Relaxed structures: amorphous Zr52La30Ti18 oxide

A learned potential made each cell by melting and quenching, and DFT then relaxed it at 0 K.

A cell of the glass, with its volume free (La10O63Ti6Zr18), relaxed in r2SCAN+rVV10:
97
Lattice="10.9239 0 0 0 10.9239 0 0 0 10.9239" pbc="T T T"
O 9.19 3.24 0.149
O 5.328 4.329 0.234
La 8.817 0.674 0.296
O 0.605 7.517 0.511
La 4.985 10.734 0.554
O 7.404 6.219 0.68
O 4.265 8.496 0.665
O 2.987 1.436 0.797
Zr 7.411 4.186 0.773
O 1.043 10.012 0.837
O 0.216 1.619 0.864
O 7.172 9.744 0.864
O 2.912 6.237 1.399
O 1.124 4.403 1.454
La 4.27 3.101 1.803
Zr 10.407 3.249 2.027
Ti 0.218 8.814 1.989
Zr 1.679 0.652 2.137
O 9.546 10.228 2.113
O 6.545 3.366 2.335
O 8.928 4.562 2.311
O 9.463 7.785 2.272
O 3.258 10.145 2.381
Zr 3.612 8.041 2.506
O 5.5 1.046 2.661
O 8.762 1.806 2.698
Zr 7.753 9.081 2.65
Ti 1.825 5.601 2.985
O 1.522 7.754 2.982
O 5.646 9.229 3.177
O 3.126 4.384 3.286
O 0.456 1.921 3.417
O 4.76 6.58 3.493
O 0.655 10.098 3.497
O 2.984 1.509 3.631
O 0.298 4.875 3.846
Zr 9.82 0.465 3.887
Zr 6.804 2.105 3.903
La 9.051 6.096 3.956
O 7.243 7.524 3.974
Zr 4.342 10.796 4.049
O 8.218 10.123 4.352
O 3.762 8.71 4.571
O 5.667 3.626 4.689
O 2.332 6.207 4.781
Ti 5.624 7.901 4.777
Zr 4.239 4.991 4.926
O 5.841 0.697 5.207
O 8.387 1.533 5.283
Zr 1.767 1.756 5.335
La 1.576 8.739 5.347
O 10.76 6.952 5.636
O 2.844 10.869 5.592
O 0.005 0.591 5.697
O 2.816 3.606 5.762
O 0.248 3.166 5.926
Zr 0.962 5.078 5.951
O 5.16 6.465 6.109
O 8.141 6.091 6.161
O 5.979 9.137 6.163
Zr 7.469 10.534 6.295
Zr 9.708 2.053 6.837
O 8.868 8.811 6.909
O 2.754 5.516 7.233
Ti 9.607 6.995 7.186
O 2.373 1.774 7.422
O 8.238 3.417 7.406
O 10.586 5.25 7.517
O 3.09 8.46 7.451
La 4.174 10.843 7.547
O 5.326 4.042 7.576
Zr 6.877 5.458 7.577
O 8.959 0.321 7.656
O 6.414 0.667 7.802
Ti 3.854 6.881 7.788
Zr 3.344 3.519 7.894
Ti 9.972 9.749 8.274
O 10.738 7.935 8.424
O 0.694 10.486 8.511
O 8.484 6.295 8.643
O 5.585 6.779 8.576
O 10.46 2.481 8.713
Zr 6.33 2.442 8.816
O 4.378 2.085 8.992
Zr 9.461 4.189 9.108
O 7.338 4.245 9.488
O 3.033 6.679 9.538
O 2.235 3.927 9.578
O 3.42 10.495 9.648
La 1.581 1.482 9.758
La 1.882 8.811 9.792
O 9.32 9.654 9.935
O 10.597 5.43 10.233
O 6.74 1.69 10.622
Zr 1.596 5.54 10.744
La 9.234 7.374 10.661
La 5.201 6.534 10.857

A cell of the glass, with its volume free (La10O63Ti6Zr18), relaxed in r2SCAN+rVV10:
97
Lattice="10.9909 0 0 0 10.9909 0 0 0 10.9909" pbc="T T T"
Zr 5.547 3.691 0.088
O 9.755 0.468 0.179
Ti 2.551 1.599 0.246
La 7.007 7.841 0.845
O 3.979 2.593 1.073
Ti 8.761 4.848 1.079
O 3.048 10.977 1.137
O 4.398 5.28 1.325
O 1.282 5.981 1.272
O 9.305 6.564 1.266
O 7.78 10.129 1.33
O 0.86 1.501 1.438
O 7.016 2.154 1.41
O 0.584 9.65 1.393
Zr 2.552 4.485 1.452
O 9.66 3.184 1.624
O 3.844 8.6 1.691
Zr 9.68 10.371 1.923
La 5.23 0.685 2.285
O 7.911 4.642 2.739
O 6.177 6.966 2.729
Zr 2.251 9.653 2.663
Zr 4.19 6.912 2.81
O 1.908 3.306 2.94
O 9.589 0.906 3.146
Zr 8.205 2.622 3.238
La 10.954 6.808 3.195
O 9.911 8.904 3.279
Zr 0.541 1.872 3.441
O 2.051 7.874 3.501
O 3.038 5.408 3.596
O 4.074 10.172 3.819
O 6.708 1.32 3.913
O 1.631 0.181 3.963
O 10.047 3.135 4.263
O 3.996 1.881 4.423
O 7.208 9.509 4.508
Zr 3.091 3.74 4.732
O 4.641 7.385 4.807
La 7.07 5.681 4.887
O 7.53 3.426 5.009
O 8.984 7.165 5.003
Zr 9.085 9.22 5.072
Ti 3.238 0.26 5.29
O 1.38 2.697 5.307
O 5.049 4.215 5.323
O 0.461 5.753 5.275
Zr 5.444 9.2 5.304
Zr 5.955 2.247 5.581
O 10.308 10.886 5.722
O 0.261 8.434 5.817
Zr 10.806 3.94 5.888
O 2.7 9.456 5.929
La 2.436 7.075 6.048
O 4.966 0.118 6.069
Ti 0.863 10.11 6.471
O 2.725 4.561 6.627
O 9.251 5.049 6.64
O 2.074 0.664 6.708
Zr 10.132 6.906 6.86
O 7.204 1.578 7.047
O 6.101 8.572 7.039
O 8.971 8.814 7.131
O 4.508 2.533 7.281
O 6.556 5.184 7.385
O 10.727 2.913 7.647
Zr 4.674 4.664 7.556
La 9.295 0.922 7.677
O 4.143 6.674 7.809
O 0.842 6.633 7.917
La 2.121 2.498 8.101
O 0.205 10.163 8.16
La 5.418 0.58 8.432
Ti 5.263 7.895 8.59
La 8.319 4.399 8.696
O 9.294 6.781 8.738
O 4.31 9.453 8.718
Ti 8.562 8.673 8.907
O 7.903 10.549 9.142
O 7.077 7.848 9.422
O 4.476 4.255 9.535
O 3.398 1.133 9.715
O 8.926 2.218 9.721
O 0.904 1.182 9.863
O 6.339 2.247 9.898
La 0.244 6.685 10.187
O 1.954 8.943 10.214
Zr 0.445 10.198 10.247
O 9.87 8.827 10.269
O 10.023 4.562 10.491
O 4.925 7.756 10.505
Zr 3.897 9.481 10.731
Zr 7.634 0.814 10.836
O 1.708 3.412 10.823
Zr 10.623 2.547 10.929
O 7.243 4.94 10.981
O 5.628 10.735 10.977

A cell of the glass, with its volume free (La10O65Ti7Zr18), relaxed in r2SCAN+rVV10:
100
Lattice="11.0577 0 0 0 11.0577 0 0 0 11.0577" pbc="T T T"
O 0.047 5.633 0.189
Zr 9.298 4.592 0.459
Zr 9.172 10.394 0.479
La 1.823 0.704 0.831
O 10.027 2.677 0.784
O 4.752 3.065 0.895
O 10.479 8.708 0.903
O 1.8 3.03 1.04
O 3.028 5.365 1.036
O 3.945 7.972 0.991
O 4.941 10.758 1.066
O 8.753 6.515 1.224
O 7.392 4.269 1.269
La 1.59 7.814 1.532
Zr 5.81 9.04 1.498
O 7.897 9.156 1.715
O 6.11 6.577 1.879
Ti 3.276 3.556 2.059
O 9.219 0.424 2.197
Ti 9.409 7.897 2.263
O 9.745 4.42 2.587
Ti 7.581 5.722 2.617
O 1.909 9.972 2.593
Zr 10.056 2.274 2.808
La 6.239 2.546 2.794
O 0.707 1.244 2.947
O 3.471 1.905 2.9
Zr 4.35 6.513 2.958
O 10.918 6.958 2.966
O 4.526 4.484 3.195
O 6.441 0.107 3.325
O 5.07 8.606 3.352
O 1.85 4.271 3.519
O 2.543 7.146 3.68
O 8.373 7.051 3.733
O 9.909 9.344 3.66
La 4.107 10.782 3.677
Zr 0.073 5.098 3.847
O 8.345 2.063 3.918
O 7.129 4.528 3.922
Zr 8.272 10.836 4.03
Zr 0.631 10.631 4.134
O 10.651 3.242 4.764
O 5.071 6.407 4.82
O 5.182 2.504 4.963
O 10.116 0.518 5.05
La 2.663 2.791 5.217
O 2.254 0.182 5.253
O 0.747 8.741 5.258
Ti 2.165 7.637 5.402
Zr 9.772 8.032 5.368
O 8.033 9.196 5.444
Zr 5.864 4.59 5.521
O 10.447 6.053 5.559
O 7.662 0.659 5.914
La 5.891 8.241 5.875
Zr 9.143 2.241 5.964
O 4.972 10.696 5.955
O 3.389 8.657 6.205
O 4.07 4.41 6.449
O 1.835 6.197 6.444
Zr 5.88 1.421 6.622
O 7.157 3.152 6.622
O 6.801 5.787 6.844
O 9.509 3.839 7.145
Zr 3.21 10.617 7.159
O 1.64 3.582 7.251
Zr -0.001 5.058 7.3
O 10.032 8.575 7.265
O 3.839 1.595 7.393
O 9.606 1.328 7.834
La 8.425 10.339 7.762
Zr 3.093 5.292 7.926
O 1.588 0.532 7.983
O 6.849 8.473 7.964
Zr 7.784 4.568 8.218
O 6.377 0.515 8.321
O 9.676 5.999 8.419
Ti 2.256 2.066 8.618
O 1.252 5.695 8.899
O 3.853 9.675 8.853
O 4.104 6.7 9.089
O 6.253 3.583 9.237
O 3.268 4.014 9.466
La 10.806 7.69 9.458
Ti 7.239 7.85 9.553
O 0.776 2.784 9.653
O 7.33 6.033 9.747
Zr 9.936 1.857 9.772
O 8.973 3.662 9.753
O 8.705 8.928 9.907
Ti 3.785 8.268 10.024
O 3.145 1.332 10.058
La 5.486 1.316 10.211
O 1.97 8.251 10.268
O 8.256 0.691 10.379
O 5.854 8.449 10.543
O 10.856 0.185 10.726
Zr 1.637 4.494 10.711
La 5.38 5.042 10.799

A cell of the glass, with its volume free (La12O66Ti6Zr18), relaxed in r2SCAN+rVV10:
102
Lattice="11.1665 0 0 0 11.1665 0 0 0 11.1665" pbc="T T T"
O 10.829 2.472 0.053
La 3.786 3.714 0.075
O 8.554 4.575 0.053
O 9.801 8.092 0.069
O 5.816 5.05 0.352
O 3.221 8.88 0.899
Zr 9.569 9.798 1.144
O 1.46 0.649 1.181
Zr 4.836 7.058 1.363
O 4.379 2.115 1.504
O 7.635 9.941 1.516
La 6.424 0.936 1.597
La 9.584 6.174 1.573
O 0.821 6.548 1.734
O 0.525 9.311 1.832
O 3.593 5.62 1.88
Zr 0.402 2.259 2.03
O 2.154 3.367 2.011
Zr 2.346 10.188 2.115
O 6.642 6.89 2.212
O 10.997 4.253 2.508
Zr 1.751 5.277 2.887
O 9.455 8.238 2.959
O 9.955 10.819 3.013
O 9.827 2.138 3.145
O 3.79 0.126 3.179
O 4.528 8.326 3.182
Zr 3.531 2.276 3.349
O 8.58 5.216 3.456
O 5.641 2.535 3.624
La 7.11 8.772 3.603
O 7.545 0.408 3.724
La 6.366 4.797 3.845
O 1.427 1.665 3.938
Zr 11.009 9.262 3.898
O 1.906 9.702 4.075
Zr 9.841 3.92 4.265
Ti 9.219 0.806 4.402
O 3.329 4.063 4.38
O 2.569 6.539 4.359
Ti 4.081 7.543 4.798
O 7.948 2.882 4.884
O 0.492 5.019 4.852
O 5.751 6.855 4.994
Ti 3.655 10.778 5.01
Zr 6.363 1.421 5.178
O 5.633 10.612 5.16
O 4.109 1.429 5.425
O 11.072 7.852 5.447
O 10.637 10.786 5.425
O 10.214 2.285 5.73
Zr 0.826 1.342 5.912
O 3.9 9.077 5.888
Zr 2.438 4.944 5.974
O 8.279 0.686 6.118
O 9.301 4.857 6.12
O 7.585 8.738 6.063
O 6.396 4.552 6.232
Ti 10.648 6.215 6.249
O 2.278 11.041 6.353
O 1.646 3.015 6.696
O 3.408 6.677 6.678
Zr 8.583 2.832 7.025
La 1.672 8.714 7.036
Zr 6.034 9.646 7.009
La 7.27 6.598 7.111
O 6.477 2.044 7.187
O 0.953 5.957 7.263
O 9.545 6.981 7.542
O 3.569 4.35 7.735
La 9.523 10.539 7.795
Zr 5.536 3.792 7.864
O 5.411 8.076 7.999
O 0.369 0.798 8.112
La 3.194 1.405 8.103
O 4.942 11.063 8.105
O 9.98 3.503 8.467
O 7.333 10.275 8.507
O 8.602 1.436 8.663
Zr 3.887 6.508 8.722
O 5.716 5.564 8.808
O 10.965 8.697 8.844
O 7.459 3.869 8.911
La 0.904 4.234 8.978
O 2.666 8.136 8.953
Zr 6.582 0.94 9.255
O 5.006 2.442 9.366
Ti 9.792 7.328 9.419
O 7.944 6.803 9.651
O 2.383 10.836 9.706
O 2.066 2.443 9.916
O 10.862 6.055 10.048
La 4.396 9.562 9.987
O 2.589 5.62 10.056
Zr 0.798 0.734 10.209
Zr 9.067 2.87 10.216
Ti 7.084 5.271 10.256
O 4.788 7.338 10.564
O 5.702 0.011 10.809
O 10.236 10.922 10.751
La 1.32 7.72 10.94
O 7.525 1.843 10.975

A cell of the glass, with its volume free (La10O63Ti6Zr18), relaxed in r2SCAN+rVV10:
97
Lattice="10.9664 0 0 0 10.9664 0 0 0 10.9664" pbc="T T T"
O 3.497 7.641 0.043
Zr 0.924 2.763 0.075
La 4.895 9.814 0.052
Zr 0.886 10.492 0.168
Ti 9.354 4.824 0.267
La 3.863 5.189 0.337
O 10.77 6.025 0.307
Ti 8.378 10.049 0.379
O 0.811 8.445 0.577
O 8.006 1.006 0.84
O 5.056 1.079 0.862
Zr 6.374 2.524 0.972
O 2.647 10.2 1.037
O 6.99 9.253 1.16
O 10.323 3.378 1.5
O 2.262 3.409 1.586
O 0.818 1.058 1.747
O 8.559 5.53 1.742
O 9.784 10.245 1.704
Zr 9.685 1.449 2.046
O 2.402 6.148 1.978
O 5.54 6.288 2.022
Zr 2.548 8.173 2.033
O 5.172 3.656 2.094
La 9.895 7.589 2.066
O 4.448 8.996 2.261
La 3.19 1.214 2.402
O 7.697 2.321 2.911
Zr 6.063 8.113 3.008
Zr 1.798 4.625 3.144
O 0.786 8.31 3.197
Ti 5.415 5.02 3.322
O 8.017 8.327 3.541
La 9.071 4.276 3.727
O 0.114 5.519 3.758
O 2.442 10.67 3.943
O 10.106 1.648 3.978
O 3.706 4.802 4.027
O 4.852 1.633 4.229
La 0.262 10.307 4.182
O 3.17 7.572 4.282
O 1.633 2.906 4.382
O 6.733 4.22 4.481
O 5.707 6.571 4.527
Zr 6.661 2.019 4.739
O 5.811 9.301 4.651
O 8.669 5.922 5.357
Ti 3.829 6.425 5.523
O 9.748 8.939 5.458
Zr 7.707 9.186 5.468
O 7.403 0.358 5.624
La 3.596 9.688 5.619
Zr 0.158 2.34 5.792
La 3.563 2.945 5.804
La 0.175 6.876 5.848
Ti 6.945 5.825 5.909
O 9.55 3.477 6.121
O 2.311 5.526 6.186
O 1.159 9.056 6.336
O 5.03 5.026 6.442
O 10.757 0.535 6.472
O 7.016 7.573 6.542
O 3.096 0.765 6.723
O 6.143 2.437 6.736
O 3.99 7.673 6.849
O 1.366 3.07 7.192
Zr 10.515 9.714 7.405
O 8.232 9.818 7.457
O 7.326 5.044 7.657
Zr 7.168 0.691 7.752
O 10.958 5.277 7.763
O 10.04 7.76 7.993
Zr 9.279 4.265 8.08
O 3.754 3.014 8.178
Zr 1.98 4.782 8.18
O 8.34 2.278 8.331
Zr 5.468 4.093 8.297
Zr 3.422 0.892 8.617
O 5.432 0.549 8.72
O 1.74 6.892 8.841
La 7.691 7.628 8.786
O 4.092 5.584 8.909
Zr 3.674 7.764 8.914
O 3.317 9.808 8.966
O 0.341 9.69 9.291
O 5.612 8.206 9.384
O 8.046 0.067 9.645
O 10.232 3.406 9.749
O 8.804 5.66 9.654
Zr 0.076 7.497 9.803
Ti 8.834 1.833 10.098
O 1.93 4.206 10.087
O 2.015 1.225 10.171
O 5.594 3.645 10.293
O 10.379 1.106 10.745
O 9.151 8.489 10.655
O 8.055 3.294 10.949

A cell of the glass, with its volume free (La10O63Ti6Zr18), relaxed in r2SCAN+rVV10:
97
Lattice="10.914 0 0 0 10.914 0 0 0 10.914" pbc="T T T"
O 8.687 0.469 0.008
La 5.79 1.622 0.179
O 4.586 8.527 0.216
O 8.043 8.543 0.221
O 3.995 3.4 0.375
O 0.12 1.798 0.557
O 3.392 0.584 0.776
O 7.485 3.256 0.826
Zr 0.977 5.808 0.771
O 6.427 10.539 0.888
Zr 6.947 5.187 1.013
O 10.459 9.832 1.152
O 4.959 5.668 1.319
O 2.118 8.934 1.413
O 10.388 4.588 1.52
Zr 8.369 10.004 1.697
O 10.862 7.077 2.038
O 2.472 5.537 2.34
La 4.003 7.671 2.265
O 2.442 2.647 2.427
Zr 3.919 4.053 2.525
O 7.803 6.118 2.576
La 0.033 2.495 2.748
O 5.23 1.498 2.819
O 6.037 4.023 2.817
Zr 3.186 0.74 2.877
Zr 0.541 8.887 2.926
O 6.981 9.08 2.886
O 7.885 0.83 3.04
Zr 9.674 5.7 3.237
Ti 7.277 2.663 3.283
O 8.785 3.564 3.309
O 1.343 0.035 3.495
O 9.641 9.748 3.519
O 4.195 9.976 3.704
Zr 6.123 10.616 3.681
O 2.182 8.198 4.029
O 0.208 4.4 4.135
O 10.669 7.308 4.444
O 4.825 7.384 4.447
O 3.89 4.446 4.524
La 1.874 5.899 4.714
O 10.407 1.477 4.787
La 6.306 5.525 4.787
O 3.021 1.461 4.871
O 7.063 2.789 5.102
O 8.813 5.56 5.233
Zr 9.159 10.718 5.244
O 7.052 10.407 5.433
Ti 1.333 0.85 5.471
Zr 3.605 8.613 5.519
La 10.066 3.508 6.128
O 8.85 8.866 6.197
Zr 9.868 7.039 6.282
O 0.055 10.503 6.294
O 1.249 2.376 6.487
O 2.961 7.03 6.494
La 3.571 3.132 6.589
O 6.729 6.86 6.569
O 2.543 10.371 6.604
O 0.372 5.489 6.701
O 4.99 9.453 6.808
O 8.557 1.18 6.93
O 5.252 1.415 6.99
Zr 6.938 8.805 6.988
O 5.861 4.328 7.079
Zr 6.948 2.585 7.157
O 0.253 8.017 7.604
Ti 4.168 0.109 7.725
O 8.357 4.032 7.938
Zr 0.916 9.81 8.048
O 8.806 6.879 8.097
O 3.078 1.437 8.306
Zr 7.049 5.71 8.321
La 1.807 6.414 8.468
O 7.396 9.988 8.59
Ti 8.611 0.582 8.745
O 3.344 4.371 8.787
O 6.371 7.631 8.93
O 2.495 8.808 8.904
O 10.171 1.522 9.035
O 7.249 1.811 9.104
O 9.963 9.806 9.204
O 4.772 10.585 9.447
Zr 9.365 7.751 9.793
O 5.923 4.983 9.899
O 1.343 10.875 9.89
O 0.775 4.376 10.143
La 2.07 2.353 10.178
Zr 6.235 9.175 10.212
La 9.428 3.527 10.259
Ti 4.137 4.979 10.33
O 0.205 7.082 10.263
O 8.316 5.799 10.41
Ti 10.525 0.173 10.732
O 2.834 6.244 10.673
Zr 2.973 9.717 10.677
